Relaxed surfaces of Pt5InSi (P4/mmm)

Miller indices refer to the conventional cell with roughly a = 4.0 Å, c = 7.1 Å. A slab's termination, or an adsorbate's site, needn't be the most stable one. Unless it was free, the lattice is the bulk crystal's, which may come from another functional.

A (112) slab (5 In, 25 Pt and 5 Si atoms), relaxed in r2SCAN:
35
Lattice="5.6004 0 0 0 9.0377 0 0 0 23.543" pbc="T T F"
In 2.8 5.592 7.225
Pt 1.377 3.071 7.286
Pt 4.223 3.071 7.286
Si 2.8 1.029 7.447
Pt 0 5.534 7.383
Pt 1.392 8.054 7.599
Pt 4.208 8.054 7.599
Pt 1.392 1.269 9.387
Pt 4.209 1.269 9.387
In 0 3.848 9.603
Pt 2.8 3.818 9.589
Si 0 8.32 9.566
Pt 1.411 6.323 9.791
Pt 4.189 6.323 9.791
Pt 1.399 8.615 11.568
Pt 4.202 8.615 11.568
Pt 0 2.097 11.771
In 2.8 2.097 11.771
Si 2.8 6.616 11.771
Pt 1.399 4.617 11.975
Pt 4.202 4.617 11.975
Pt 1.411 6.908 13.752
Pt 4.189 6.908 13.752
In 0 0.346 13.94
Pt 2.8 0.376 13.954
Si 0 4.912 13.977
Pt 1.392 2.925 14.156
Pt 4.209 2.925 14.156
Pt 1.392 5.178 15.944
Pt 4.208 5.178 15.944
Si 2.8 3.165 16.096
Pt 0 7.697 16.16
Pt 1.377 1.123 16.257
Pt 4.223 1.123 16.257
In 2.8 7.639 16.318

A (001) slab (2 In, 10 Pt and 2 Si atoms), relaxed in r2SCAN with the first 5 atoms held:
14
Lattice="3.9601 0 0 0 3.9601 0 0 0 26.4211" pbc="T T F"
Si 0 0 10.717
Pt 1.98 0 12.158
Pt 0 1.98 12.158
Pt 0 0 14.263
In 1.98 1.98 14.263
In 1.98 1.98 7.107
Pt 0 0 7.248
Pt 1.98 0 9.276
Pt 0 1.98 9.276
Pt 1.98 0 16.344
Pt 0 1.98 16.344
Si 0 0 17.85
Pt 1.98 0 19.217
Pt 0 1.98 19.217

A (111) slab (8 In, 40 Pt and 8 Si atoms), relaxed in r2SCAN:
56
Lattice="5.6004 0 0 0 15.2522 0 0 0 24.7584" pbc="T T F"
Si 0 2.973 7.677
Pt 1.44 1.191 7.924
Pt 4.16 1.191 7.924
Pt 1.435 9.032 8.193
Pt 4.165 9.032 8.193
In 0 14.023 8.248
In 2.8 6.612 8.308
Pt 0 6.662 8.449
Pt 2.8 14.076 8.579
Pt 1.42 4.258 8.961
Pt 4.181 4.258 8.961
Pt 1.452 11.702 9.045
Pt 4.148 11.702 9.045
Si 2.8 2.278 9.664
Si 0 9.916 9.867
Pt 1.401 0.394 10.533
Pt 4.2 0.394 10.533
Pt 1.403 7.992 10.678
Pt 4.198 7.992 10.678
Pt 0 13.204 10.971
In 0 5.578 11.061
Pt 2.8 5.573 11.129
In 2.8 13.156 11.142
Pt 1.412 3.092 11.516
Pt 4.189 3.092 11.516
Pt 1.405 10.725 11.676
Pt 4.195 10.725 11.676
Si 0 1.254 12.309
Si 2.8 8.857 12.449
Pt 1.395 14.639 13.082
Pt 4.205 14.639 13.082
Pt 1.389 7.019 13.242
Pt 4.212 7.019 13.242
Pt 0 4.538 13.63
In 0 12.207 13.616
In 2.8 4.533 13.697
Pt 2.8 12.16 13.787
Pt 1.397 2.119 14.081
Pt 4.203 2.119 14.081
Pt 1.399 9.717 14.225
Pt 4.201 9.717 14.225
Si 2.8 0.196 14.891
Si 0 7.833 15.094
Pt 1.348 13.662 15.714
Pt 4.253 13.662 15.714
Pt 1.38 5.853 15.798
Pt 4.22 5.853 15.798
Pt 0 11.288 16.18
Pt 2.8 3.449 16.31
In 0 3.5 16.451
In 2.8 11.341 16.511
Pt 1.365 1.079 16.565
Pt 4.236 1.079 16.565
Pt 1.36 8.92 16.834
Pt 4.24 8.92 16.834
Si 2.8 7.138 17.081

A (113) slab (12 In, 60 Pt and 12 Si atoms), relaxed in r2SCAN:
84
Lattice="5.6004 0 0 0 21.9896 0 0 0 25.1794" pbc="T T F"
In 2.8 0.201 7.232
Pt 0 0.165 7.317
Pt 1.39 2.506 7.947
Pt 4.211 2.506 7.947
Pt 1.398 13.516 8.001
Pt 4.202 13.516 8.001
Si 2.8 4.462 8.183
Si 0 15.468 8.227
Pt 1.371 6.436 8.395
Pt 4.229 6.436 8.395
Pt 1.459 17.396 8.389
Pt 4.141 17.396 8.389
In 0 19.761 8.653
In 2.8 8.876 8.801
Pt 2.8 19.866 8.784
Pt 0 8.787 8.972
Pt 1.377 11.197 9.587
Pt 4.224 11.197 9.587
Pt 1.395 0.238 9.722
Pt 4.205 0.238 9.722
Si 0 2.275 9.925
Si 2.8 13.165 9.904
Pt 1.389 4.264 10.142
Pt 4.212 4.264 10.142
Pt 1.419 15.23 10.177
Pt 4.181 15.23 10.177
In 0 6.75 10.835
Pt 2.8 6.729 10.799
Pt 0 17.694 10.788
In 2.8 17.756 10.803
Pt 1.379 20.112 11.429
Pt 4.221 20.112 11.429
Pt 1.426 9.159 11.476
Pt 4.174 9.159 11.476
Si 0 11.114 11.638
Si 2.8 0.097 11.724
Pt 1.406 2.106 11.909
Pt 4.194 2.106 11.909
Pt 1.397 13.083 11.899
Pt 4.203 13.083 11.899
Pt 0 4.574 12.599
In 2.8 4.58 12.577
In 0 15.568 12.602
Pt 2.8 15.574 12.581
Pt 1.403 7.065 13.281
Pt 4.198 7.065 13.281
Pt 1.394 18.042 13.27
Pt 4.206 18.042 13.27
Si 2.8 9.033 13.542
Si 0 20.051 13.456
Pt 1.374 10.988 13.703
Pt 4.226 10.988 13.703
Pt 1.421 0.036 13.75
Pt 4.18 0.036 13.75
In 2.8 13.398 14.344
In 0 2.391 14.377
Pt 2.8 2.454 14.392
Pt 0 13.418 14.38
Pt 1.381 4.918 15.002
Pt 4.219 4.918 15.002
Pt 1.412 15.884 15.037
Pt 4.189 15.884 15.037
Si 0 6.982 15.275
Si 2.8 17.872 15.255
Pt 1.405 19.909 15.457
Pt 4.196 19.909 15.457
Pt 1.423 8.95 15.593
Pt 4.177 8.95 15.593
Pt 2.8 11.361 16.208
Pt 0 0.282 16.395
In 0 11.271 16.378
In 2.8 0.386 16.526
Pt 1.341 2.751 16.79
Pt 4.259 2.751 16.79
Pt 1.429 13.711 16.785
Pt 4.172 13.711 16.785
Si 2.8 4.68 16.953
Si 0 15.686 16.997
Pt 1.402 6.631 17.179
Pt 4.198 6.631 17.179
Pt 1.41 17.641 17.232
Pt 4.19 17.641 17.232
In 0 19.946 17.948
Pt 2.8 19.983 17.862
